Relaxed structures: R3m GeTe(11-20) on I-42d CuGaSe2(101)

4 cells of GeTe(11-20) on 3 of CuGaSe2(101), with [4-40-1] along [1-3-1]; the film is strained by +3.9% and −3.6% in the plane and +0.6% along its normal. The learned potential PET-MAD placed the film on the substrate, for up to three pairs of terminations. DFT then relaxed up to 6 Å on each side of the interface, with the rest of the substrate held and the rest of the film rigid, and the same atoms of each slab alone.

The interface (30 Cu, 30 Ga, 44 Ge, 60 Se and 44 Te atoms), relaxed in r2SCAN+rVV10:
208
Lattice="8.3915 6.1885 0 -8.3915 6.1885 0 0 0 60.48" pbc="T T F"
Se -6.977 5.305 6.734
Se -1.382 5.305 6.734
Se 4.212 5.305 6.734
Se 1.314 2.914 7.745
Se -1.483 9.103 7.745
Se 4.111 9.103 7.745
Ga -5.987 7.027 7.922
Ga -0.393 7.027 7.922
Ga 5.201 7.027 7.922
Ga -2.809 4.657 8.519
Ga 2.785 4.657 8.519
Ga -0.012 10.845 8.519
Se -4.11 6.612 9.298
Se 1.484 6.612 9.298
Se 7.079 6.612 9.298
Cu 0.112 2.336 9.738
Cu -2.685 8.524 9.738
Cu 2.91 8.524 9.738
Se -1.396 4.105 10.435
Se 4.198 4.105 10.435
Se 1.401 10.294 10.435
Cu -5.627 5.978 11.051
Cu -0.032 5.978 11.051
Cu 5.562 5.978 11.051
Se 1.394 1.666 11.669
Se -1.404 7.855 11.669
Se 4.191 7.855 11.669
Ga -2.797 3.527 12.31
Ga 2.797 3.527 12.31
Ga 0 9.715 12.31
Se -4.217 5.39 12.934
Se 1.377 5.39 12.934
Se 6.971 5.39 12.934
Ga 0 1.065 13.558
Ga -2.797 7.253 13.558
Ga 2.797 7.253 13.558
Se -1.399 2.938 14.201
Se -4.196 9.126 14.201
Se 1.399 9.126 14.201
Cu -5.594 4.791 14.805
Cu 0 4.791 14.805
Cu 5.594 4.791 14.805
Se -6.971 6.654 15.429
Se -1.377 6.654 15.429
Se 4.217 6.654 15.429
Cu -2.797 2.329 16.053
Cu 2.797 2.329 16.053
Cu 0 8.518 16.053
Se -4.196 4.183 16.657
Se 1.399 4.183 16.657
Se -1.399 10.371 16.657
Ga -2.797 6.055 17.3
Ga 2.797 6.055 17.3
Ga 0 12.244 17.3
Se -1.42 1.73 17.924
Se -4.217 7.919 17.924
Se 1.377 7.919 17.924
Ga 0 3.593 18.548
Ga -2.797 9.782 18.548
Ga 2.797 9.782 18.548
Se -6.993 5.466 19.191
Se -1.399 5.466 19.191
Se 4.196 5.466 19.191
Cu -5.594 7.32 19.796
Cu 0 7.32 19.796
Cu 5.594 7.32 19.796
Se 1.42 2.994 20.419
Se -1.377 9.183 20.419
Se 4.217 9.183 20.419
Cu -2.797 4.858 21.043
Cu 2.797 4.858 21.043
Cu 0 11.046 21.043
Se -4.196 6.711 21.648
Se 1.399 6.711 21.648
Se 6.993 6.711 21.648
Ga 0 2.396 22.291
Ga -2.797 8.584 22.291
Ga 2.797 8.584 22.291
Se -1.42 4.259 22.914
Se 4.174 4.259 22.914
Se 1.377 10.447 22.914
Ga -5.594 6.122 23.538
Ga 0 6.122 23.538
Ga 5.594 6.122 23.538
Se 1.399 1.806 24.181
Se -1.399 7.995 24.181
Se 4.196 7.995 24.181
Cu -2.797 3.66 24.786
Cu 2.797 3.66 24.786
Cu 0 9.848 24.786
Se -4.174 5.523 25.41
Se 1.42 5.523 25.41
Se 7.014 5.523 25.41
Cu -2.8 7.383 26.028
Cu 0.04 1.171 26.064
Cu 2.869 7.33 26.092
Se -1.406 3.011 26.602
Se 1.454 9.22 26.573
Se -4.185 9.253 26.615
Ga -0.017 4.891 27.245
Ga -5.513 4.854 27.319
Ga 5.537 4.965 27.254
Se -6.813 6.811 27.844
Se -1.48 6.717 27.909
Se 4.136 6.777 28.076
Ga -0.056 8.635 28.341
Ga -2.743 2.437 28.553
Ga 2.937 2.504 28.601
Se 1.444 4.372 29.111
Se -1.378 10.522 29.052
Se -4.164 4.272 29.276
Cu 8.25 6.271 29.251
Cu -2.696 6.106 29.934
Cu 2.653 6.243 29.956
Se -1.137 1.924 30.249
Se 1.12 8.062 30.329
Se -4.058 8.116 30.467
Cu -0.382 4.139 30.594
Cu 2.732 9.681 31
Cu -2.377 9.693 31.075
Ge -0.853 8.12 31.981
Te -1.599 5.542 32.239
Ge 2.626 2.062 32.471
Te -5.993 5.512 32.551
Te 2.705 5.525 32.558
Ge -1.918 1.964 32.721
Te 6.595 5.407 32.729
Ge 2.889 8.21 32.908
Te 0.521 8.529 34.354
Ge 0.523 5.208 34.469
Te -3.834 8.475 34.488
Ge 0.445 11.383 34.471
Te 0.262 2.353 34.558
Ge 4.655 5.108 34.635
Ge -3.895 5.241 34.655
Te 4.538 8.589 34.968
Ge 2.665 2.091 36.648
Te -5.843 5.524 36.745
Ge -1.504 2.023 36.832
Te -1.711 5.497 36.774
Te 2.412 5.451 36.798
Te 6.702 5.463 36.866
Ge -1.668 8.211 36.921
Ge 2.582 8.207 36.912
Te 0.366 2.357 38.886
Ge -3.674 5.209 38.878
Ge 0.522 5.209 38.878
Ge 4.718 5.209 38.878
Te -3.83 8.546 38.886
Te 0.366 8.546 38.886
Te 4.561 8.546 38.886
Ge 0.522 11.397 38.878
Ge -1.576 2.114 40.978
Ge 2.62 2.114 40.978
Te -5.928 5.452 40.986
Te -1.732 5.452 40.986
Te 2.464 5.452 40.986
Te 6.659 5.452 40.986
Ge -1.576 8.303 40.978
Ge 2.62 8.303 40.978
Te 0.366 2.357 43.086
Ge -3.674 5.209 43.078
Ge 0.522 5.209 43.078
Ge 4.718 5.209 43.078
Te -3.83 8.546 43.086
Te 0.366 8.546 43.086
Te 4.561 8.546 43.086
Ge 0.522 11.397 43.078
Ge -1.576 2.114 45.178
Ge 2.62 2.114 45.178
Te -5.928 5.452 45.186
Te -1.732 5.452 45.186
Te 2.464 5.452 45.186
Te 6.659 5.452 45.186
Ge -1.576 8.303 45.178
Ge 2.62 8.303 45.178
Te 0.366 2.357 47.286
Ge -3.674 5.209 47.278
Ge 0.522 5.209 47.278
Ge 4.718 5.209 47.278
Te -3.83 8.546 47.286
Te 0.366 8.546 47.286
Te 4.561 8.546 47.286
Ge 0.522 11.397 47.278
Ge -1.651 1.988 49.255
Ge 2.545 1.988 49.255
Te -5.915 5.463 49.319
Te -1.72 5.463 49.319
Te 2.476 5.463 49.319
Te 6.672 5.463 49.319
Ge -1.651 8.176 49.255
Ge 2.545 8.176 49.255
Te 0.322 2.359 51.653
Te -3.874 8.547 51.653
Te 0.322 8.547 51.653
Te 4.518 8.547 51.653
Ge -3.821 5.255 51.816
Ge 0.375 5.255 51.816
Ge 4.571 5.255 51.816
Ge 0.375 11.443 51.816
Ge -1.76 2.044 53.484
Ge 2.436 2.044 53.484
Ge -1.76 8.232 53.484
Ge 2.436 8.232 53.484
Te -5.946 5.489 53.693
Te -1.75 5.489 53.693
Te 2.446 5.489 53.693
Te 6.642 5.489 53.693

The strained slab of R3m GeTe(11-20) alone (44 Ge and 44 Te atoms), relaxed in r2SCAN+rVV10:
88
Lattice="8.3915 6.1885 0 -8.3915 6.1885 0 0 0 34.56" pbc="T T F"
Te -5.917 5.503 6.726
Te -1.72 5.505 6.726
Te 2.475 5.503 6.724
Te 6.67 5.504 6.725
Ge -1.735 2.023 6.928
Ge 2.461 2.023 6.928
Ge -1.734 8.212 6.928
Ge 2.461 8.21 6.928
Ge -3.788 5.269 8.59
Ge 0.409 5.269 8.589
Ge 4.603 5.269 8.589
Ge 0.406 11.458 8.59
Te 0.347 2.369 8.759
Te -3.849 8.557 8.759
Te 0.347 8.557 8.76
Te 4.543 8.557 8.759
Te -5.885 5.496 11.034
Te -1.69 5.496 11.034
Te 2.506 5.496 11.034
Te 6.702 5.496 11.034
Ge -1.627 1.996 11.122
Ge 2.569 1.996 11.122
Ge -1.627 8.184 11.122
Ge 2.569 8.184 11.122
Te 0.395 2.374 13.086
Ge -3.644 5.225 13.078
Ge 0.551 5.225 13.078
Ge 4.747 5.225 13.078
Te -3.801 8.562 13.086
Te 0.395 8.562 13.086
Te 4.591 8.562 13.086
Ge 0.551 11.413 13.078
Ge -1.546 2.131 15.178
Ge 2.649 2.131 15.178
Te -5.899 5.468 15.186
Te -1.703 5.468 15.186
Te 2.493 5.468 15.186
Te 6.689 5.468 15.186
Ge -1.547 8.319 15.178
Ge 2.649 8.319 15.178
Te 0.395 2.374 17.286
Ge -3.644 5.225 17.278
Ge 0.551 5.225 17.278
Ge 4.747 5.225 17.278
Te -3.801 8.562 17.286
Te 0.395 8.562 17.286
Te 4.591 8.562 17.286
Ge 0.551 11.413 17.278
Ge -1.546 2.131 19.378
Ge 2.649 2.131 19.378
Te -5.899 5.468 19.386
Te -1.703 5.468 19.386
Te 2.493 5.468 19.386
Te 6.689 5.468 19.386
Ge -1.546 8.319 19.378
Ge 2.649 8.319 19.378
Te 0.395 2.374 21.486
Ge -3.644 5.225 21.478
Ge 0.551 5.225 21.478
Ge 4.747 5.225 21.478
Te -3.801 8.562 21.486
Te 0.395 8.562 21.486
Te 4.591 8.562 21.486
Ge 0.551 11.413 21.478
Ge -1.621 2.004 23.455
Ge 2.575 2.004 23.455
Te -5.886 5.479 23.519
Te -1.69 5.479 23.519
Te 2.505 5.479 23.519
Te 6.701 5.479 23.519
Ge -1.621 8.192 23.455
Ge 2.575 8.192 23.455
Te 0.351 2.375 25.853
Te -3.844 8.563 25.853
Te 0.351 8.563 25.853
Te 4.547 8.563 25.853
Ge -3.791 5.271 26.016
Ge 0.404 5.271 26.016
Ge 4.6 5.271 26.016
Ge 0.404 11.459 26.016
Ge -1.73 2.06 27.684
Ge 2.465 2.06 27.684
Ge -1.73 8.249 27.684
Ge 2.465 8.249 27.684
Te -5.916 5.506 27.893
Te -1.721 5.506 27.893
Te 2.475 5.506 27.893
Te 6.671 5.506 27.893

The interface (30 Cu, 30 Ga, 44 Ge, 60 Se and 44 Te atoms), relaxed in r2SCAN+rVV10:
208
Lattice="8.3915 6.1885 0 -8.3915 6.1885 0 0 0 60.48" pbc="T T F"
Se -1.78 1.667 6.676
Se -4.577 7.855 6.676
Se 1.018 7.855 6.676
Cu -0.081 0.382 7.367
Cu -2.878 6.571 7.367
Cu 2.717 6.571 7.367
Cu -0.322 2.949 7.962
Cu -3.119 9.137 7.962
Cu 2.475 9.137 7.962
Se -6.889 5.226 8.259
Se -1.294 5.226 8.259
Se 4.3 5.226 8.259
Ga -5.51 7.199 8.768
Ga 0.085 7.199 8.768
Ga 5.679 7.199 8.768
Se 1.42 2.841 9.513
Se -1.377 9.029 9.513
Se 4.217 9.029 9.513
Ga -2.793 4.752 10.11
Ga 2.802 4.752 10.11
Ga 0.004 10.941 10.11
Se -4.199 6.607 10.748
Se 1.395 6.607 10.748
Se 6.989 6.607 10.748
Cu -0.005 2.265 11.351
Cu -2.803 8.454 11.351
Cu 2.792 8.454 11.351
Se -1.377 4.126 11.975
Se 4.217 4.126 11.975
Se 1.42 10.314 11.975
Cu -5.594 5.989 12.599
Cu 0 5.989 12.599
Cu 5.594 5.989 12.599
Se 1.399 1.654 13.203
Se -1.399 7.842 13.203
Se 4.196 7.842 13.203
Ga -2.797 3.527 13.846
Ga 2.797 3.527 13.846
Ga 0 9.715 13.846
Se -4.217 5.39 14.47
Se 1.377 5.39 14.47
Se 6.971 5.39 14.47
Ga 0 1.065 15.094
Ga -2.797 7.253 15.094
Ga 2.797 7.253 15.094
Se -1.399 2.938 15.737
Se -4.196 9.126 15.737
Se 1.399 9.126 15.737
Cu -5.594 4.791 16.341
Cu 0 4.791 16.341
Cu 5.594 4.791 16.341
Se -6.971 6.654 16.965
Se -1.377 6.654 16.965
Se 4.217 6.654 16.965
Cu -2.797 2.329 17.589
Cu 2.797 2.329 17.589
Cu 0 8.518 17.589
Se -4.196 4.183 18.193
Se 1.399 4.183 18.193
Se -1.399 10.371 18.193
Ga -2.797 6.055 18.837
Ga 2.797 6.055 18.837
Ga 0 12.244 18.837
Se -1.42 1.73 19.46
Se -4.217 7.919 19.46
Se 1.377 7.919 19.46
Ga 0 3.593 20.084
Ga -2.797 9.782 20.084
Ga 2.797 9.782 20.084
Se -6.993 5.466 20.727
Se -1.399 5.466 20.727
Se 4.196 5.466 20.727
Cu -5.594 7.32 21.332
Cu 0 7.32 21.332
Cu 5.594 7.32 21.332
Se 1.42 2.994 21.955
Se -1.377 9.183 21.955
Se 4.217 9.183 21.955
Cu -2.797 4.858 22.579
Cu 2.797 4.858 22.579
Cu 0 11.046 22.579
Se -4.196 6.711 23.184
Se 1.399 6.711 23.184
Se 6.993 6.711 23.184
Ga 0 2.396 23.827
Ga -2.797 8.584 23.827
Ga 2.797 8.584 23.827
Se -1.42 4.259 24.451
Se 4.174 4.259 24.451
Se 1.377 10.447 24.451
Ga -5.594 6.122 25.074
Ga 0 6.122 25.074
Ga 5.594 6.122 25.074
Se 1.406 1.813 25.722
Se -1.401 7.999 25.727
Se 4.192 7.971 25.721
Cu -2.807 3.642 26.311
Cu 0.028 9.83 26.331
Cu 2.869 3.619 26.383
Se 1.43 5.486 26.929
Se 7.005 5.491 26.915
Se -4.13 5.554 26.901
Cu -0.02 1.175 27.535
Cu 2.902 7.27 27.632
Cu -2.774 7.42 27.613
Se 1.527 9.185 28.08
Se -1.469 2.992 28.184
Se -4.202 9.23 28.323
Ga -5.598 4.968 28.724
Ga -0.138 4.983 28.689
Ga 5.633 4.935 28.841
Se -7.086 6.721 29.406
Se -1.418 6.819 29.49
Se 4.136 6.669 29.587
Ga 0.178 8.548 29.989
Ga -2.891 2.416 30.117
Ga 2.578 2.432 30.07
Se -0.922 10.692 30.379
Se -4.023 4.564 30.534
Se 0.952 4.135 30.664
Te 1.791 8.052 32.103
Te -1.768 1.687 32.471
Ge -5.825 4.98 32.486
Ge 2.29 5.342 32.511
Ge 6.386 5.046 32.671
Te -5.689 7.826 32.69
Ge -1.814 5.149 32.779
Te -2.019 7.894 32.833
Ge 0.186 8.211 34.425
Ge 0.469 2.006 34.503
Te 0.328 4.847 34.549
Te 0.094 11.037 34.48
Te -3.947 4.706 34.551
Ge 4.608 8.086 34.559
Te 4.361 4.748 34.904
Ge -3.82 8.153 34.856
Te -1.913 1.714 36.638
Ge 6.567 5.107 36.666
Te 2.249 1.673 36.873
Ge 2.489 5.147 36.937
Te 2.381 7.887 36.893
Ge -6.049 5.105 37.003
Ge -1.754 5.148 36.998
Te -1.801 7.88 36.961
Ge 0.392 1.975 38.938
Te -3.96 4.826 38.946
Te 0.236 4.826 38.946
Te 4.432 4.826 38.946
Ge -3.804 8.163 38.938
Ge 0.392 8.163 38.938
Ge 4.588 8.163 38.938
Te 0.236 11.014 38.946
Te -1.862 1.732 41.046
Te 2.334 1.732 41.046
Ge -5.902 5.069 41.038
Ge -1.706 5.069 41.038
Ge 2.49 5.069 41.038
Ge 6.686 5.069 41.038
Te -1.862 7.92 41.046
Te 2.334 7.92 41.046
Ge 0.392 1.975 43.138
Te -3.96 4.826 43.146
Te 0.236 4.826 43.146
Te 4.432 4.826 43.146
Ge -3.804 8.163 43.138
Ge 0.392 8.163 43.138
Ge 4.588 8.163 43.138
Te 0.236 11.014 43.146
Te -1.862 1.732 45.246
Te 2.334 1.732 45.246
Ge -5.902 5.069 45.238
Ge -1.706 5.069 45.238
Ge 2.49 5.069 45.238
Ge 6.686 5.069 45.238
Te -1.862 7.92 45.246
Te 2.334 7.92 45.246
Ge 0.392 1.975 47.338
Te -3.96 4.826 47.346
Te 0.236 4.826 47.346
Te 4.432 4.826 47.346
Ge -3.804 8.163 47.338
Ge 0.392 8.163 47.338
Ge 4.588 8.163 47.338
Te 0.236 11.014 47.346
Ge -5.976 5.196 49.315
Ge -1.781 5.196 49.315
Ge 2.415 5.196 49.315
Ge 6.611 5.196 49.315
Te -1.849 1.72 49.379
Te -6.045 7.909 49.379
Te -1.849 7.909 49.379
Te 2.346 7.909 49.379
Te -4.003 4.824 51.713
Te 0.192 4.824 51.713
Te 4.388 4.824 51.713
Te 0.192 11.013 51.713
Ge 0.245 1.928 51.876
Ge -3.951 8.117 51.876
Ge 0.245 8.117 51.876
Ge 4.441 8.117 51.876
Ge -6.085 5.139 53.544
Ge -1.89 5.139 53.544
Ge 2.306 5.139 53.544
Ge 6.502 5.139 53.544
Te -1.88 1.694 53.753
Te -6.075 7.882 53.753
Te -1.88 7.882 53.753
Te 2.316 7.882 53.753
